Relaxed structures from a DFT study of an O vacancy near the interface of amorphous Al2O3 on amorphous InGaZn4O7

They can include metastable forms and reference structures, such as a clean host or a free molecule. Learned potentials proposed many of the starting structures, and made any amorphous part.

A reaction's end (Al52Ga11H2In11O154Zn44, charge +2), relaxed in r2SCAN:
274
Lattice="11 0 0 0 11 0 0 0 25.5228" pbc="T T T"
Al 3.645 1.336 0.017
Zn 3.689 4.439 0.007
Zn 0.539 1.215 0.25
O 5.7 4.018 0.156
O 8.521 7.639 0.159
Zn 5.036 8.707 0.309
Zn 2.236 7.05 0.432
Zn 10.467 7.918 0.434
Ga 6.647 0.444 0.535
Al 0.227 4.513 0.507
O 7.024 9.683 0.548
In 7.201 5.79 0.764
O 3.169 8.889 0.756
O 2.933 5.573 1.386
O 5.815 7.276 1.385
Zn 8.656 2.144 1.553
O 4 1.864 1.672
O 10.468 1.499 1.864
O 7.863 3.863 2.041
O 0.901 7.591 2.063
In 7.719 8.414 2.101
O 6.878 1.278 2.158
O 0.063 4.426 2.219
In 5.766 3.137 2.294
Zn 4.369 6.519 2.416
O 8.242 6.44 2.543
Zn 2.405 8.949 2.639
Zn 1.435 5.776 2.749
O 1.712 10.725 2.836
Zn 10.781 10.808 2.829
O 9.56 9.285 2.883
Ga 3.081 0.958 3.037
Zn 0.361 2.688 3.254
O 4.913 4.863 3.256
Zn 10.607 7.763 3.609
O 3.766 7.925 3.636
O 6.949 9.569 3.624
In 8.944 4.815 3.661
O 2.213 2.415 3.828
Zn 6.295 0.61 3.924
O 4.396 10.995 3.856
O 5.56 2.538 4.381
O 2.099 5.463 4.523
Zn 5.278 8.932 4.462
Ga 8.622 9.976 4.555
O 10.186 3.291 4.724
In 3.5 3.798 4.691
O 10.257 0.102 4.768
Zn 5.769 5.725 4.776
O 10.183 6.196 4.781
O 0.965 8.393 4.918
Zn 2.649 7.334 5.151
O 7.617 5.095 5.337
O 7.689 0.39 5.372
Zn 0.88 10.286 5.471
O 6.223 7.383 5.583
O 8.953 8.474 5.574
In 0.443 4.767 5.718
Zn 4.24 0.454 5.753
Zn 9.422 1.563 5.903
Ga 7.966 6.908 5.981
O 4.711 4.658 6.091
In 6.457 3.239 6.228
O 5.111 9.763 6.206
O 2.402 0.195 6.251
In 10.691 7.845 6.628
O 1.891 3.559 6.664
O 3.249 7.764 6.912
Zn 6.65 10.818 6.946
O 5.372 1.459 7.019
Zn 1.552 1.655 7.078
O 8.19 2.442 7.153
Zn 5.304 8.201 7.317
O 0.572 6.097 7.422
O 0.649 9.488 7.444
Zn 2.727 9.585 7.519
O 10.709 1.481 7.564
O 8.787 6.976 7.7
Zn 4.693 5.133 7.975
O 6.24 4.026 8.249
Zn 2.325 6.763 8.249
O 6.771 9.602 8.441
Zn 9.719 2.864 8.534
Ga 1.997 3.837 8.533
O 5.616 6.759 8.544
Zn 4.253 1.179 8.583
Zn 0.017 10.863 8.658
Zn 7.014 2.343 8.818
O 2.585 2.121 8.905
Zn 7.276 5.598 8.933
O 3.853 10.295 8.935
Zn 10.265 5.702 8.975
O 3.131 5.132 9.132
In 8.361 8.517 9.23
O 8.803 4.473 9.321
O 0.413 3.991 9.421
O 9.522 10.161 9.724
O 2.31 7.767 9.833
O 5.701 1.387 9.937
O 8.588 2.047 10.074
Zn 5.699 10.228 10.087
O 10.407 7.171 10.23
O 1.168 10.975 10.245
O 7.523 7.051 10.439
Zn 5.512 7.281 10.404
In 2.845 9.613 10.716
Ga 8.562 0.389 10.848
In 2.143 1.704 10.985
Ga 8.44 3.682 11.108
Ga 1.048 7.286 11.052
Zn 3.458 5.122 11.225
O 6.611 3.921 11.311
O 4.761 8.841 11.251
O 7.196 10.329 11.332
Ga 5.413 2.492 11.373
Zn 0.428 4.394 11.388
Zn 10.798 10.017 11.43
O 3.711 3.204 11.541
O 3.482 0.325 11.81
O 9.622 4.949 11.821
Zn 8.979 6.945 11.754
O 4.93 6.143 11.945
O 1.694 5.793 12.033
O 1.187 8.824 12.056
O 9.765 0.426 12.227
O 0.724 2.657 12.165
Zn 6.472 5.311 12.747
O 9.401 8.64 12.661
O 8.443 2.653 12.858
Zn 4.731 7.843 12.985
Zn 7.749 9.583 13.019
O 5.633 1.625 13.098
Ga 10.175 2.001 13.147
Al 4.121 0.546 13.409
O 8.004 6.23 13.592
Zn 0.01 8.601 13.707
Zn 9.68 5.296 13.779
O 3.002 7.541 13.872
Zn 4.272 3.293 13.991
Al 1.994 6.087 14.015
Ga 7.088 2.433 14.076
O 6.334 8.321 14.098
Zn 1.565 2.679 14.152
O 2.675 4.433 14.235
O 0.221 6.675 14.229
O 3.194 1.674 14.291
O 6.149 4.078 14.296
O 4.22 9.99 14.313
O 0.194 1.264 14.445
O 10.51 3.717 14.357
O 7.198 10.646 14.58
Al 7.579 7.321 14.941
Al 2.853 8.934 14.93
O 1.234 9.639 14.856
Al 5.778 9.771 15.223
Al 0.36 0.012 15.579
O 7.78 1.901 15.717
O 9.039 7.82 15.845
Al 8.132 0.198 15.935
O 9.702 10.415 15.94
Al 5.859 4.768 16.015
O 4.334 5.71 15.985
O 1.825 6.036 16.013
O 4.542 3.262 16.12
Al 10.71 3.753 16.077
Al 2.943 4.432 16.139
Al 0.172 6.71 16.055
O 6.856 6.355 16.214
O 1.443 3.277 16.311
O 5.283 0.173 16.533
O 10.059 5.406 16.517
O 3.182 8.426 16.58
O 6.375 8.934 16.675
O 7.343 4.139 16.949
Al 9.719 8.972 16.97
O 0.846 0.549 17.109
Al 4.766 1.796 17.062
O 0.314 8.191 17.079
O 9.803 2.829 17.209
Al 8.446 5.443 17.388
Al 3.466 6.523 17.355
Al 7.894 2.513 17.484
Al 1.532 2.023 17.592
O 7.729 0.088 17.699
Al 6.382 7.507 17.761
Al 1.912 8.67 17.811
O 3.226 1.577 17.949
O 3.07 4.729 17.927
Al 6.067 10.287 17.942
O 6.114 2.324 18.157
O 4.989 6.608 18.398
O 7.766 6.674 18.502
O 2.402 7.215 18.62
O 9.476 9.477 18.669
O 2.211 10.045 18.836
O 0.967 2.927 19.04
Al 10.106 3.13 19.015
O 9.15 4.642 18.996
O 8.728 1.962 19.128
O 5.974 8.861 19.053
Al 8.929 0.186 19.217
Al 3.316 0.362 19.233
O 5.073 0.16 19.302
Al 2.574 4.238 19.503
Al 5.729 3.105 19.666
O 6.429 4.71 19.951
Al 8.149 5.704 20
Al 5.179 5.951 20.021
O 3.945 3.095 20.104
O 1.153 5.307 20.052
Al 9.989 8.55 20.074
O 10.692 0.327 20.242
O 0.719 8.434 20.176
Al 2.009 7.005 20.325
O 9.308 7.039 20.446
Al 1.183 10.171 20.411
Al 5.035 8.66 20.541
O 7.762 10.83 20.548
O 3.584 5.563 20.627
O 2.465 0.425 20.792
Al 6.104 0.358 20.805
O 3.314 8.327 20.984
O 5.944 2.087 21.115
O 10.291 3.154 21.157
O 5.845 7.162 21.154
Al 0.667 4.37 21.406
O 9.558 9.255 21.645
O 5.321 10.001 21.634
Al 10.757 1.403 21.683
Al 4.313 2.619 21.834
O 8.329 5.441 21.825
O 2.242 3.756 22.037
O 1.848 6.614 22.138
Al 9.029 7.162 22.186
Al 8.38 10.465 22.219
Al 9.18 4.078 22.407
O 0.94 10.12 22.372
Al 3.314 5.331 22.504
Al 2.373 0.314 22.581
O 9.27 1.102 22.562
O 3.987 1.145 22.774
O 4.798 4.071 22.81
Al 2.988 8.046 22.755
O 1.099 1.66 22.886
O 10.786 4.828 22.9
O 6.849 0.33 23.015
Al 5.986 7.22 23.037
O 7.66 7.896 22.951
O 4.226 6.8 23.171
O 10.435 7.482 23.237
Al 10.582 9.309 23.325
O 7.78 3.347 23.357
Al 5.097 10.558 23.361
O 3.273 9.81 23.461
Al 7.954 1.587 23.622
Al 0.801 6.349 23.646
Al 1.726 3.218 23.765
Al 6.205 4.232 23.901
O 8.933 9.925 23.901
O 5.781 8.85 24.044
O 2.244 5.058 24.101
O 6.607 5.898 24.17
O 1.922 7.832 24.233
Al 7.706 8.816 24.537
O 3.133 2.776 24.753
Al 2.097 9.573 24.965
O 5.059 0.363 25.09
O 0.446 3.09 25.099
H 9.286 5.043 25.149
O 0.274 9.534 25.067
O 2.182 0.351 25.346
O 8.004 1.483 25.339
H 9.013 4.353 25.316
O 0.205 6.099 25.387

A reaction's end (Al52Ga11H2In11O154Zn44, charge +2), relaxed in HSE06:
274
Lattice="11 0 0 0 11 0 0 0 25.5228" pbc="T T T"
Al 3.659 1.388 0.02
Zn 0.405 1.078 0.09
O 8.624 7.723 0.098
O 5.609 3.933 0.192
Zn 3.632 4.336 0.227
Al 0.345 4.538 0.234
Zn 2.384 7.096 0.423
Zn 5.132 8.702 0.362
Ga 6.689 0.485 0.497
O 7.05 9.71 0.538
In 7.484 5.782 0.655
Zn 10.545 8.431 0.762
O 3.256 8.934 0.753
Zn 8.73 2.214 1.429
O 3.144 5.702 1.418
O 6.025 7.255 1.367
O 4.026 1.918 1.677
O 10.495 1.476 1.832
O 7.922 3.904 2.023
O 0.351 4.395 1.972
O 1.064 7.595 2.006
O 6.932 1.316 2.117
In 7.807 8.409 2.073
In 5.855 3.173 2.272
Zn 4.581 6.562 2.43
O 8.475 6.468 2.466
O 9.806 9.175 2.487
Zn 2.495 8.956 2.65
Zn 1.552 5.745 2.666
Zn 10.797 10.837 2.808
Ga 3.125 0.974 3.028
O 1.759 10.706 3.003
Zn 0.445 2.755 3.083
O 5.015 4.877 3.28
Zn 10.662 7.716 3.558
O 3.894 7.953 3.636
O 7.108 9.604 3.599
In 8.972 4.831 3.661
O 4.478 0.039 3.84
O 2.276 2.438 3.825
Zn 6.359 0.684 3.902
O 5.66 2.576 4.37
O 2.187 5.461 4.479
Zn 5.38 8.982 4.457
O 10.256 3.295 4.617
In 3.586 3.821 4.613
O 10.207 0.022 4.72
O 10.308 6.137 4.706
Ga 8.595 10.013 4.689
Zn 5.819 5.726 4.84
O 1.02 8.366 4.874
Zn 2.722 7.332 5.112
O 7.688 5.149 5.337
Zn 0.95 10.274 5.349
O 9.066 8.383 5.359
O 7.674 0.41 5.456
O 6.274 7.419 5.59
Zn 4.236 0.434 5.742
In 0.531 4.745 5.652
Zn 9.451 1.603 5.888
Ga 8.007 6.935 5.97
O 4.736 4.637 6.088
O 2.4 0.197 6.235
O 5.146 9.772 6.199
In 6.454 3.218 6.254
In 10.757 7.829 6.569
O 1.887 3.56 6.684
O 3.257 7.771 6.901
O 5.34 1.474 7.022
Zn 6.599 10.855 7.018
Zn 1.561 1.661 7.069
O 8.204 2.483 7.146
Zn 5.296 8.203 7.318
O 0.584 6.083 7.384
O 0.635 9.494 7.386
O 10.707 1.479 7.534
Zn 2.698 9.589 7.519
O 8.865 7.102 7.644
Zn 4.685 5.127 7.978
Zn 2.323 6.765 8.237
O 6.229 4.021 8.256
Zn 9.732 2.874 8.541
Ga 1.981 3.841 8.541
O 5.62 6.753 8.546
O 6.773 9.607 8.475
Zn 4.241 1.192 8.609
Zn 0.016 10.848 8.634
O 2.564 2.128 8.918
Zn 7.03 2.376 8.851
O 3.844 10.301 8.923
Zn 7.241 5.579 8.993
Zn 10.27 5.719 8.951
O 3.12 5.135 9.121
In 8.375 8.529 9.221
O 8.797 4.498 9.326
O 0.396 4.001 9.419
O 9.515 10.172 9.713
O 2.294 7.798 9.805
O 5.705 1.397 9.946
O 8.6 2.064 10.083
Zn 5.714 10.246 10.127
O 10.423 7.154 10.241
O 1.177 10.978 10.225
O 7.538 7.078 10.423
Zn 5.521 7.294 10.409
In 2.85 9.623 10.703
Ga 8.58 0.401 10.858
In 2.139 1.698 10.996
Ga 1.066 7.291 11.045
Ga 8.444 3.685 11.127
O 4.757 8.851 11.248
O 6.618 3.914 11.327
Zn 3.468 5.112 11.255
Ga 5.413 2.486 11.395
Zn 0.421 4.407 11.395
Zn 10.81 10.02 11.417
O 7.207 10.375 11.371
O 3.712 3.192 11.508
O 3.476 0.323 11.822
O 9.613 4.947 11.843
Zn 8.985 6.954 11.754
O 4.945 6.154 11.946
O 1.701 5.8 12.026
O 1.199 8.828 12.041
O 9.803 0.449 12.203
O 0.732 2.669 12.167
O 9.412 8.655 12.649
Zn 6.467 5.303 12.777
O 8.446 2.639 12.879
Zn 4.732 7.856 12.995
Zn 7.764 9.595 13.047
O 5.632 1.637 13.122
Ga 10.186 2.008 13.156
Al 4.119 0.543 13.42
O 7.997 6.244 13.607
Zn 0.024 8.585 13.695
Zn 9.666 5.296 13.804
O 3.003 7.548 13.882
Al 2.003 6.092 14.034
Ga 7.104 2.429 14.114
Zn 4.295 3.274 14.057
O 6.337 8.332 14.116
Zn 1.571 2.69 14.158
O 2.707 4.448 14.226
O 0.224 6.669 14.236
O 3.195 1.674 14.289
O 6.169 4.075 14.328
O 4.221 9.993 14.337
O 0.203 1.259 14.435
O 10.497 3.72 14.387
O 7.204 10.648 14.614
Al 2.85 8.932 14.948
O 1.23 9.631 14.851
Al 7.567 7.32 14.968
Al 5.783 9.772 15.252
Al 0.362 0.007 15.566
O 7.779 1.903 15.767
O 9.034 7.834 15.84
Al 8.117 0.199 15.982
Al 5.872 4.776 16.048
O 4.337 5.704 16.001
O 1.823 6.031 16.007
O 9.702 10.438 15.959
O 4.564 3.259 16.148
Al 10.724 3.772 16.103
Al 2.953 4.444 16.136
Al 0.175 6.711 16.06
O 6.84 6.367 16.241
O 1.468 3.277 16.254
O 5.303 0.171 16.551
O 10.067 5.423 16.56
O 3.167 8.412 16.593
O 6.351 8.915 16.705
O 7.356 4.153 16.975
Al 9.721 8.977 16.956
O 0.902 0.536 17.072
Al 4.81 1.793 17.091
O 0.311 8.189 17.076
O 9.83 2.867 17.245
Al 3.465 6.513 17.375
Al 1.585 2.014 17.516
Al 7.935 2.547 17.531
Al 8.477 5.414 17.48
O 7.713 0.04 17.727
Al 6.379 7.483 17.788
Al 1.903 8.651 17.823
O 3.258 1.568 17.943
O 3.056 4.734 17.925
Al 6.055 10.26 17.968
O 6.119 2.35 18.207
O 4.981 6.588 18.409
O 7.736 6.632 18.567
O 2.394 7.202 18.638
O 9.472 9.456 18.653
O 2.203 10.027 18.84
O 1.059 2.965 18.911
O 8.769 1.925 19.107
Al 10.164 3.114 19.091
O 9.129 4.604 19.052
O 5.92 8.84 19.086
Al 8.92 0.161 19.218
Al 3.302 0.347 19.22
O 5.058 0.152 19.3
Al 2.433 4.178 19.434
Al 5.663 3.123 19.699
O 6.384 4.707 20.022
Al 5.162 5.969 20.037
Al 9.993 8.516 20.03
O 1.129 5.301 20.114
Al 8.149 5.656 20.09
O 3.854 3.128 20.176
O 0.714 8.409 20.17
O 10.679 0.271 20.252
Al 1.997 6.978 20.347
O 9.35 6.995 20.436
Al 1.174 10.147 20.412
O 7.728 10.832 20.532
O 3.545 5.616 20.616
Al 4.968 8.67 20.575
O 2.463 0.407 20.781
Al 6.077 0.353 20.807
O 10.535 3.083 20.953
O 3.248 8.316 21.044
O 5.873 2.076 21.123
O 5.755 7.181 21.209
Al 0.509 4.448 21.492
Al 10.735 1.459 21.626
O 9.475 9.215 21.596
O 5.253 10.027 21.643
Al 4.292 2.597 21.864
O 8.216 5.613 21.938
Al 8.979 7.351 22.128
O 1.802 6.577 22.25
Al 8.379 10.515 22.191
O 2.09 3.943 22.284
O 0.953 10.056 22.343
Al 3.31 5.356 22.384
O 9.235 1.145 22.501
Al 2.355 0.29 22.555
O 3.937 1.156 22.823
O 4.662 4.082 22.831
Al 2.897 8.047 22.81
O 1.094 1.601 22.865
O 10.585 4.927 22.945
O 6.835 0.339 22.987
O 7.592 7.953 22.977
Al 5.924 7.237 23.073
Al 8.812 4.636 23.209
O 4.126 6.775 23.24
O 10.387 7.575 23.219
Al 10.592 9.362 23.326
O 7.52 3.381 23.395
Al 5.083 10.57 23.379
Al 7.913 1.658 23.547
O 3.237 9.817 23.487
Al 0.649 6.408 23.71
Al 1.58 3.135 23.82
O 8.953 9.969 23.862
Al 6.009 4.236 23.99
O 5.724 8.876 24.056
O 6.495 5.895 24.177
O 1.812 7.879 24.313
Al 7.723 8.87 24.52
O 1.68 5.049 24.628
O 3.023 2.824 24.801
H 8.774 4.882 24.923
O 0.187 2.958 24.988
Al 2.153 9.648 25.005
O 0.305 9.779 25.049
O 5.082 0.428 25.082
O 8.046 1.478 25.266
O 10.725 6.203 25.398
H 9.81 6.563 25.361
O 2.227 0.384 25.458

A reaction's end (Al52Ga11H2In11O154Zn44, charge +2), relaxed in HSE06:
274
Lattice="11 0 0 0 11 0 0 0 25.5228" pbc="T T T"
Al 3.649 1.338 0.01
O 5.717 3.938 0.133
Zn 3.745 4.38 0.076
O 8.516 7.722 0.13
Zn 0.478 1.206 0.202
Al 0.598 4.555 0.185
Zn 5.099 8.735 0.339
Zn 2.317 7.117 0.432
Zn 10.479 7.951 0.39
Ga 6.66 0.499 0.521
O 7.016 9.732 0.528
In 7.386 5.851 0.73
O 3.214 8.944 0.721
O 3.147 5.695 1.326
O 5.956 7.296 1.389
Zn 8.697 2.238 1.5
O 4.019 1.886 1.654
O 10.471 1.508 1.856
O 0.544 4.342 1.904
O 7.881 3.96 2.029
O 0.994 7.598 2.025
O 6.913 1.334 2.135
In 7.776 8.471 2.074
In 5.824 3.183 2.281
Zn 4.51 6.574 2.43
O 8.46 6.524 2.494
Zn 2.439 8.98 2.621
Zn 1.586 5.758 2.653
O 9.599 9.314 2.902
O 1.745 10.753 2.857
Zn 10.801 10.874 2.869
Ga 3.116 0.985 3.029
Zn 0.461 2.799 3.095
O 4.959 4.884 3.273
Zn 10.663 7.751 3.524
O 3.819 7.966 3.619
O 6.988 9.582 3.608
In 8.925 4.9 3.697
O 4.444 0.049 3.858
Zn 6.343 0.658 3.91
O 2.276 2.429 3.852
O 5.654 2.581 4.366
O 10.276 3.463 4.53
O 2.151 5.493 4.487
Zn 5.317 8.974 4.464
In 3.541 3.831 4.644
Ga 8.641 9.961 4.561
O 10.253 0.102 4.807
Zn 5.772 5.721 4.841
O 10.217 6.28 4.811
O 0.995 8.422 4.87
Zn 2.679 7.371 5.119
O 7.685 0.351 5.402
O 7.636 5.153 5.355
Zn 0.898 10.289 5.471
O 6.214 7.405 5.598
Zn 4.219 0.456 5.749
In 0.49 4.81 5.656
O 8.931 8.513 5.656
Zn 9.376 1.421 6.02
Ga 7.95 6.952 6.022
O 4.707 4.626 6.103
In 6.454 3.219 6.243
O 5.075 9.763 6.215
O 2.391 0.213 6.277
In 10.717 7.829 6.545
O 1.839 3.582 6.684
O 3.23 7.759 6.911
O 5.357 1.465 7.016
Zn 6.603 10.805 6.955
Zn 1.53 1.682 7.074
O 8.198 2.463 7.153
Zn 5.266 8.188 7.318
O 0.556 6.109 7.406
O 0.645 9.454 7.426
Zn 2.727 9.589 7.521
O 10.699 1.45 7.601
O 8.744 6.966 7.735
Zn 4.696 5.127 7.995
O 6.258 4.041 8.235
Zn 2.295 6.775 8.255
Ga 1.977 3.848 8.539
O 6.756 9.616 8.465
Zn 4.243 1.188 8.591
Zn 9.733 2.866 8.566
O 5.612 6.759 8.555
Zn 0.028 10.81 8.665
Zn 7.021 2.382 8.849
O 2.571 2.137 8.919
Zn 7.303 5.624 8.908
O 3.84 10.305 8.947
Zn 10.262 5.713 8.973
O 3.12 5.134 9.127
In 8.339 8.526 9.206
O 8.8 4.472 9.347
O 0.404 4.001 9.436
O 9.511 10.139 9.729
O 2.321 7.77 9.848
O 5.693 1.405 9.94
O 8.587 2.047 10.089
Zn 5.701 10.245 10.113
O 10.441 7.139 10.268
O 1.177 10.96 10.251
O 7.537 7.08 10.441
Zn 5.527 7.282 10.416
In 2.851 9.613 10.72
Ga 8.575 0.386 10.852
In 2.143 1.691 10.985
Ga 8.439 3.681 11.124
Ga 1.077 7.277 11.075
Zn 3.47 5.111 11.236
O 6.615 3.897 11.343
O 4.761 8.846 11.257
Ga 5.41 2.478 11.394
Zn 0.421 4.393 11.407
Zn 10.8 9.993 11.427
O 7.193 10.372 11.364
O 3.713 3.192 11.549
Zn 8.992 6.953 11.749
O 3.472 0.323 11.827
O 9.615 4.938 11.847
O 4.941 6.144 11.953
O 1.708 5.782 12.052
O 1.199 8.819 12.067
O 9.79 0.425 12.21
O 0.734 2.645 12.167
O 9.411 8.642 12.679
Zn 6.475 5.302 12.765
O 8.454 2.635 12.879
Zn 4.731 7.847 12.99
Zn 7.761 9.591 13.029
O 5.626 1.624 13.121
Ga 10.186 1.986 13.146
Al 4.113 0.543 13.422
O 8.003 6.233 13.608
Zn 0.027 8.591 13.717
Zn 9.68 5.295 13.797
O 3.006 7.541 13.888
Zn 4.277 3.277 14.012
Al 2.007 6.083 14.027
Ga 7.097 2.423 14.092
O 6.337 8.326 14.113
Zn 1.564 2.676 14.157
O 2.684 4.431 14.249
O 0.237 6.669 14.247
O 3.19 1.666 14.305
O 6.158 4.065 14.313
O 4.222 9.99 14.333
O 10.527 3.718 14.364
O 0.186 1.259 14.458
O 7.208 10.646 14.601
Al 2.855 8.931 14.943
O 1.239 9.64 14.878
Al 7.578 7.323 14.951
Al 5.787 9.772 15.233
Al 0.362 0.012 15.592
O 7.784 1.895 15.74
O 9.027 7.82 15.866
Al 8.134 0.194 15.958
Al 5.863 4.759 16.023
O 4.341 5.697 15.988
O 1.839 6.032 16.03
O 9.706 10.414 15.96
O 4.55 3.253 16.133
Al 10.72 3.756 16.078
Al 2.955 4.424 16.14
Al 0.187 6.699 16.065
O 6.859 6.351 16.222
O 1.45 3.279 16.312
O 5.294 0.168 16.544
O 10.06 5.407 16.515
O 3.179 8.408 16.587
O 6.374 8.933 16.686
O 7.348 4.141 16.955
Al 9.722 8.966 16.979
O 0.852 0.557 17.113
Al 4.779 1.787 17.069
O 0.312 8.175 17.084
O 9.817 2.846 17.216
Al 3.459 6.517 17.345
Al 8.443 5.453 17.381
Al 7.907 2.525 17.496
Al 1.543 2.025 17.583
O 7.735 0.076 17.715
Al 6.379 7.507 17.758
Al 1.907 8.645 17.81
O 3.233 1.572 17.95
O 3.08 4.719 17.925
Al 6.075 10.279 17.953
O 6.115 2.328 18.165
O 4.984 6.614 18.381
O 7.759 6.675 18.504
O 2.405 7.201 18.626
O 9.492 9.474 18.676
O 2.202 10.021 18.821
O 0.992 2.948 19.026
Al 10.121 3.151 19.014
O 9.151 4.652 18.992
O 8.754 1.967 19.123
O 5.959 8.851 19.065
Al 8.943 0.188 19.212
Al 3.317 0.329 19.205
O 5.073 0.153 19.291
Al 2.523 4.206 19.466
Al 5.694 3.112 19.657
O 6.407 4.709 19.927
Al 8.14 5.706 19.989
Al 5.183 5.962 19.991
O 3.909 3.104 20.142
O 1.161 5.309 20.059
Al 9.989 8.547 20.087
O 10.715 0.35 20.216
O 0.722 8.414 20.185
Al 2.018 6.996 20.332
Al 1.18 10.162 20.402
O 9.29 7.046 20.462
O 7.754 10.851 20.526
O 3.587 5.575 20.59
Al 5.026 8.652 20.556
O 2.495 0.384 20.762
Al 6.097 0.357 20.794
O 3.305 8.29 21.017
O 5.936 2.088 21.093
O 10.325 3.197 21.163
O 5.816 7.15 21.171
Al 0.664 4.473 21.469
Al 10.768 1.436 21.641
O 9.569 9.326 21.61
O 5.315 10.003 21.628
Al 4.347 2.6 21.844
O 8.271 5.429 21.798
O 2.224 3.864 22.158
O 1.861 6.528 22.197
Al 9.01 7.113 22.197
Al 8.388 10.508 22.186
O 0.965 10.102 22.341
Al 9.152 4.087 22.392
Al 3.383 5.332 22.388
Al 2.394 0.282 22.538
O 9.281 1.137 22.527
O 3.993 1.133 22.763
O 1.151 1.639 22.781
O 4.796 4.076 22.804
Al 2.978 8.021 22.784
O 10.682 4.941 22.864
O 7.66 7.885 22.948
O 6.853 0.349 22.987
Al 5.988 7.206 23.054
O 4.208 6.75 23.2
O 10.43 7.544 23.172
O 7.761 3.347 23.33
Al 10.573 9.348 23.278
Al 5.102 10.561 23.357
O 3.276 9.797 23.452
Al 7.97 1.598 23.605
Al 0.711 6.385 23.682
Al 1.704 3.12 23.76
Al 6.207 4.227 23.922
O 8.922 9.961 23.863
O 5.778 8.846 24.03
O 6.601 5.893 24.192
O 1.899 7.829 24.24
O 1.902 4.955 24.429
Al 7.696 8.86 24.503
O 3.136 2.779 24.74
O 0.315 2.987 24.936
Al 2.099 9.607 24.948
O 0.275 9.577 25.02
O 5.071 0.383 25.072
H 9.297 5.107 25.145
H 8.866 4.476 25.155
O 2.177 0.374 25.332
O 8.025 1.506 25.316
O 10.972 6.147 25.354
